Relaxed structures from a DFT study of atomic Sc adsorbed on Al/Sc-terminated Al3Sc(111)

They can include metastable forms and reference structures, such as a clean host or a free molecule. Learned potentials proposed many of the starting structures, and made any amorphous part.

A slab (Al48Sc17), relaxed in rev-vdW-DF2 with the first 32 atoms held:
65
Lattice="11.5808 0 0 -5.7904 10.0292 0 0 0 22.5" pbc="T T F"
Sc 0 0 6
Al 2.895 0 6
Sc 5.79 0 6
Al 8.686 0 6
Al -1.448 2.507 6
Al 1.448 2.507 6
Al 4.343 2.507 6
Al 7.238 2.507 6
Sc -2.895 5.015 6
Al 0 5.015 6
Sc 2.895 5.015 6
Al 5.79 5.015 6
Al -4.343 7.522 6
Al -1.448 7.522 6
Al 1.448 7.522 6
Al 4.343 7.522 6
Al 1.448 0.836 8.364
Al 4.343 0.836 8.364
Al 7.238 0.836 8.364
Al 10.133 0.836 8.364
Sc 0 3.343 8.364
Al 2.895 3.343 8.364
Sc 5.79 3.343 8.364
Al 8.686 3.343 8.364
Al -1.448 5.85 8.364
Al 1.448 5.85 8.364
Al 4.343 5.85 8.364
Al 7.238 5.85 8.364
Sc -2.895 8.358 8.364
Al 0 8.358 8.364
Sc 2.895 8.358 8.364
Al 5.79 8.358 8.364
Sc 8.683 1.668 10.706
Sc 0.002 6.69 10.706
Sc 5.783 6.69 10.707
Al -0.014 1.691 10.762
Sc 2.893 1.673 10.764
Al 5.799 1.688 10.756
Al -1.422 4.164 10.761
Al 1.424 4.182 10.762
Al 4.358 4.184 10.758
Al 7.202 4.163 10.767
Al -2.9 6.724 10.767
Al 2.89 6.714 10.79
Al -4.34 9.178 10.758
Al -1.457 9.178 10.756
Al 1.461 9.186 10.785
Al 4.316 9.184 10.79
Sc -2.896 5.014 13.044
Sc 0.032 0.019 13.103
Sc 5.747 0.025 13.108
Al 1.291 2.599 13.132
Al 4.501 2.609 13.117
Sc 2.895 4.979 13.103
Al -2.903 9.841 13.118
Al 7.274 2.518 13.246
Al 10.102 2.523 13.242
Al -0.03 5.034 13.242
Al -1.439 7.484 13.246
Al 5.808 5.038 13.254
Al 1.465 7.542 13.254
Al 4.323 7.535 13.259
Al 7.227 7.495 13.254
Al 2.887 10.005 13.254
Sc 2.921 1.657 15.121

A slab (Al48Sc17), relaxed in rev-vdW-DF2 with the first 32 atoms held:
65
Lattice="11.5808 0 0 -5.7904 10.0292 0 0 0 22.5" pbc="T T F"
Sc 0 0 6
Al 2.895 0 6
Sc 5.79 0 6
Al 8.686 0 6
Al -1.448 2.507 6
Al 1.448 2.507 6
Al 4.343 2.507 6
Al 7.238 2.507 6
Sc -2.895 5.015 6
Al 0 5.015 6
Sc 2.895 5.015 6
Al 5.79 5.015 6
Al -4.343 7.522 6
Al -1.448 7.522 6
Al 1.448 7.522 6
Al 4.343 7.522 6
Al 1.448 0.836 8.364
Al 4.343 0.836 8.364
Al 7.238 0.836 8.364
Al 10.133 0.836 8.364
Sc 0 3.343 8.364
Al 2.895 3.343 8.364
Sc 5.79 3.343 8.364
Al 8.686 3.343 8.364
Al -1.448 5.85 8.364
Al 1.448 5.85 8.364
Al 4.343 5.85 8.364
Al 7.238 5.85 8.364
Sc -2.895 8.358 8.364
Al 0 8.358 8.364
Sc 2.895 8.358 8.364
Al 5.79 8.358 8.364
Sc 2.889 1.676 10.707
Sc 8.687 1.676 10.706
Sc -0.002 6.682 10.707
Al -0.004 1.699 10.791
Al 5.786 1.71 10.766
Al -1.434 4.17 10.784
Al 1.421 4.169 10.79
Al 4.346 4.163 10.758
Al 7.229 4.163 10.756
Al -2.886 6.702 10.756
Al 2.881 6.705 10.763
Sc 5.788 6.687 10.764
Al -4.328 9.198 10.758
Al -1.483 9.178 10.767
Al 1.473 9.178 10.761
Al 4.319 9.197 10.763
Sc 5.789 0.001 13.044
Al 5.784 4.827 13.118
Sc 2.927 5.033 13.104
Sc 8.645 5.038 13.107
Al -4.184 7.621 13.118
Al 4.185 7.613 13.13
Sc 5.79 9.992 13.104
Al 8.656 0.02 13.243
Al 7.247 2.469 13.247
Al -1.41 7.533 13.247
Al 1.416 7.538 13.242
Al 2.913 0.022 13.253
Al -1.429 2.526 13.253
Al 1.428 2.519 13.26
Al 4.331 2.481 13.254
Al -0.007 4.989 13.252
Sc 5.814 6.673 15.121

A slab (Al48Sc17), relaxed in rev-vdW-DF2 with the first 32 atoms held:
65
Lattice="11.5808 0 0 -5.7904 10.0292 0 0 0 22.5" pbc="T T F"
Sc 0 0 6
Al 2.895 0 6
Sc 5.79 0 6
Al 8.686 0 6
Al -1.448 2.507 6
Al 1.448 2.507 6
Al 4.343 2.507 6
Al 7.238 2.507 6
Sc -2.895 5.015 6
Al 0 5.015 6
Sc 2.895 5.015 6
Al 5.79 5.015 6
Al -4.343 7.522 6
Al -1.448 7.522 6
Al 1.448 7.522 6
Al 4.343 7.522 6
Al 1.448 0.836 8.364
Al 4.343 0.836 8.364
Al 7.238 0.836 8.364
Al 10.133 0.836 8.364
Sc 0 3.343 8.364
Al 2.895 3.343 8.364
Sc 5.79 3.343 8.364
Al 8.686 3.343 8.364
Al -1.448 5.85 8.364
Al 1.448 5.85 8.364
Al 4.343 5.85 8.364
Al 7.238 5.85 8.364
Sc -2.895 8.358 8.364
Al 0 8.358 8.364
Sc 2.895 8.358 8.364
Al 5.79 8.358 8.364
Sc 2.892 1.682 10.718
Sc 8.681 1.674 10.712
Al -2.899 6.698 10.743
Sc 0.007 6.682 10.719
Sc 5.779 6.684 10.718
Al -4.339 9.191 10.746
Al -1.46 9.191 10.743
Al -0.01 1.702 10.782
Al 5.792 1.7 10.78
Al -1.431 4.161 10.778
Al 1.419 4.165 10.77
Al 4.366 4.165 10.767
Al 7.214 4.163 10.779
Al 2.892 6.718 10.77
Al 1.471 9.188 10.778
Al 4.311 9.187 10.783
Al 2.89 0.109 13.142
Sc -2.896 5.044 13.092
Sc 2.894 5.014 13.056
Al -1.354 7.467 13.143
Al 7.141 7.471 13.144
Sc -5.767 10.015 13.097
Sc -0.027 10.014 13.092
Al 1.418 2.539 13.241
Al 4.373 2.538 13.244
Al 0.004 4.967 13.233
Al 5.779 4.971 13.244
Al 1.49 7.542 13.233
Al 4.3 7.53 13.241
Al -1.443 2.52 13.261
Al 7.23 2.511 13.259
Al 2.887 10.017 13.262
Sc -2.905 8.366 15.21
